Relaxed structures: P63/mmc Li3As(0001) on Fd-3m Si(111)

3 cells of Li3As(0001) on 4 of Si(111), with [01-10] along [10-1]; the film is strained by +2.1% and +2.1% in the plane and +0.0% along its normal. The learned potential PET-MAD placed the film on the substrate, for up to three pairs of terminations. DFT then relaxed up to 6 Å on each side of the interface, with the rest of the substrate held and the rest of the film rigid, and the same atoms of each slab alone.

The interface (18 As, 4 H, 54 Li and 64 Si atoms), relaxed in r2SCAN+rVV10:
140
Lattice="7.6806 0 0 -3.8403 6.6516 0 0 0 61.44" pbc="T T F"
H 0.012 0.006 6.956
H 3.852 0.006 6.956
H -1.909 3.332 6.956
H 1.932 3.332 6.956
Si 0.009 0.004 8.45
Si 3.849 0.004 8.45
Si -1.912 3.33 8.45
Si 1.929 3.33 8.45
Si 1.928 1.111 9.206
Si 5.768 1.111 9.206
Si 0.008 4.437 9.206
Si 3.848 4.437 9.206
Si 1.929 1.112 11.555
Si 5.77 1.112 11.555
Si 0.009 4.438 11.555
Si 3.85 4.438 11.555
Si 0.01 2.22 12.335
Si 3.85 2.22 12.335
Si -1.911 5.546 12.335
Si 1.93 5.546 12.335
Si 0 2.217 14.682
Si 3.84 2.217 14.682
Si -1.92 5.543 14.682
Si 1.92 5.543 14.682
Si 0 0 15.466
Si 3.84 0 15.466
Si -1.92 3.326 15.466
Si 1.92 3.326 15.466
Si 0 0 17.817
Si 3.84 0 17.817
Si -1.92 3.326 17.817
Si 1.92 3.326 17.817
Si 1.92 1.109 18.601
Si 5.76 1.109 18.601
Si 0 4.434 18.601
Si 3.84 4.434 18.601
Si 1.92 1.109 20.953
Si 5.76 1.109 20.953
Si 0 4.434 20.953
Si 3.84 4.434 20.953
Si 0 2.217 21.737
Si 3.84 2.217 21.737
Si -1.92 5.543 21.737
Si 1.92 5.543 21.737
Si 0 2.217 24.088
Si 3.84 2.217 24.088
Si -1.92 5.543 24.088
Si 1.92 5.543 24.088
Si 0 0 24.872
Si 3.84 0 24.872
Si -1.92 3.326 24.872
Si 1.92 3.326 24.872
Si 3.822 0.005 27.205
Si 1.942 3.314 27.249
Si 5.746 3.319 27.194
Si 7.642 0.032 27.268
Si -0.015 4.43 27.904
Si 3.875 4.453 28.014
Si 1.922 1.085 28.051
Si 5.686 1.14 28.058
Si 0.068 4.306 30.197
Si 1.891 1.064 30.429
Si 5.667 1.124 30.431
Si 3.918 4.476 30.377
Si 1.911 5.495 31.024
Si -0.049 2.148 31.165
Si 3.684 2.33 31.328
Si -1.7 5.461 31.263
Li 0.899 3.798 32.686
Li 4.651 0.214 32.816
Li 3.644 5.242 32.866
Li 1.379 0.95 33.298
Li 5.894 2.759 33.297
As -1.067 5.262 33.729
As 3.122 2.845 33.8
As 6.718 0.562 34.357
Li 1.652 5.103 34.541
Li 4.337 0.974 35.252
Li 0.254 2.543 35.302
Li 4.411 5.337 35.258
Li -0.859 5.172 36.544
Li 3.006 2.963 36.552
Li 6.736 0.592 36.757
Li 1.695 0.708 37.873
As 4.254 0.707 37.874
As 0.414 2.924 37.874
Li 5.535 2.925 37.873
Li 1.695 5.142 37.873
As 4.254 5.141 37.874
Li 6.814 0.71 39.166
Li 2.974 2.927 39.166
Li -0.867 5.144 39.166
Li 4.253 0.708 40.457
Li 0.413 2.925 40.457
Li 4.253 5.142 40.457
Li 1.694 0.71 41.75
As 6.816 0.711 41.749
As 2.976 2.928 41.749
Li 5.534 2.927 41.75
As -0.865 5.145 41.749
Li 1.694 5.144 41.75
Li 4.254 0.708 43.041
Li 0.414 2.925 43.041
Li 4.254 5.143 43.041
Li 6.815 0.708 44.332
Li 2.974 2.926 44.332
Li -0.866 5.143 44.332
Li 1.695 0.708 45.623
As 4.254 0.707 45.624
As 0.414 2.924 45.624
Li 5.535 2.925 45.623
Li 1.695 5.142 45.623
As 4.254 5.141 45.624
Li 6.814 0.71 46.916
Li 2.974 2.927 46.916
Li -0.867 5.144 46.916
Li 4.253 0.708 48.206
Li 0.413 2.925 48.206
Li 4.253 5.142 48.206
Li 1.694 0.71 49.499
As 6.816 0.711 49.498
As 2.976 2.928 49.498
Li 5.534 2.927 49.499
As -0.865 5.145 49.498
Li 1.694 5.144 49.499
Li 4.244 0.707 50.79
Li 0.403 2.924 50.79
Li 4.244 5.141 50.79
Li 6.806 0.704 52.03
Li 2.966 2.921 52.03
Li -0.875 5.138 52.03
Li 1.692 0.705 53.281
Li 5.532 2.922 53.281
Li 1.692 5.139 53.281
As 4.253 0.707 53.401
As 0.412 2.924 53.401
As 4.253 5.141 53.401
Li 6.812 0.708 54.541
Li 2.972 2.925 54.541
Li -0.868 5.142 54.541

The strained slab of P63/mmc Li3As(0001) alone (18 As and 54 Li atoms), relaxed in r2SCAN+rVV10:
72
Lattice="7.6806 0 0 -3.8403 6.6516 0 0 0 35.84" pbc="T T F"
Li 4.267 0.723 7.073
Li 0.409 2.947 7.072
Li 4.257 5.151 7.074
As 6.823 0.727 8.208
As 2.985 2.944 8.208
As -0.857 5.159 8.207
Li 1.7 0.729 8.321
Li 5.542 2.945 8.331
Li 1.703 5.163 8.331
Li 4.267 0.741 9.569
Li 0.42 2.951 9.568
Li 4.269 5.161 9.569
Li 6.827 0.73 10.81
Li 2.977 2.951 10.814
Li -0.852 5.175 10.812
Li 1.707 0.733 12.1
As 4.266 0.732 12.101
As 0.426 2.949 12.101
Li 5.547 2.95 12.1
Li 1.707 5.167 12.1
As 4.266 5.167 12.101
Li 6.826 0.735 13.393
Li 2.986 2.952 13.393
Li -0.855 5.169 13.393
Li 4.265 0.733 14.684
Li 0.425 2.95 14.684
Li 4.265 5.167 14.684
Li 1.706 0.735 15.976
As 6.828 0.736 15.976
As 2.988 2.953 15.976
Li 5.546 2.952 15.976
As -0.853 5.17 15.976
Li 1.706 5.169 15.976
Li 4.266 0.733 17.268
Li 0.426 2.95 17.268
Li 4.266 5.168 17.268
Li 6.827 0.734 18.559
Li 2.986 2.951 18.559
Li -0.854 5.168 18.559
Li 1.707 0.733 19.85
As 4.266 0.732 19.85
As 0.426 2.949 19.85
Li 5.547 2.95 19.85
Li 1.707 5.167 19.85
As 4.266 5.167 19.85
Li 6.826 0.735 21.143
Li 2.986 2.952 21.143
Li -0.855 5.169 21.143
Li 4.265 0.733 22.433
Li 0.425 2.95 22.433
Li 4.265 5.167 22.433
Li 1.706 0.735 23.726
As 6.828 0.736 23.726
As 2.988 2.953 23.726
Li 5.546 2.952 23.726
As -0.853 5.17 23.726
Li 1.706 5.169 23.726
Li 4.256 0.732 25.017
Li 0.415 2.949 25.017
Li 4.256 5.167 25.017
Li 6.818 0.729 26.257
Li 2.977 2.946 26.257
Li -0.863 5.163 26.257
Li 1.704 0.73 27.508
Li 5.544 2.947 27.508
Li 1.704 5.165 27.508
As 4.265 0.732 27.628
As 0.424 2.949 27.628
As 4.265 5.167 27.628
Li 6.824 0.733 28.768
Li 2.984 2.95 28.768
Li -0.857 5.167 28.768
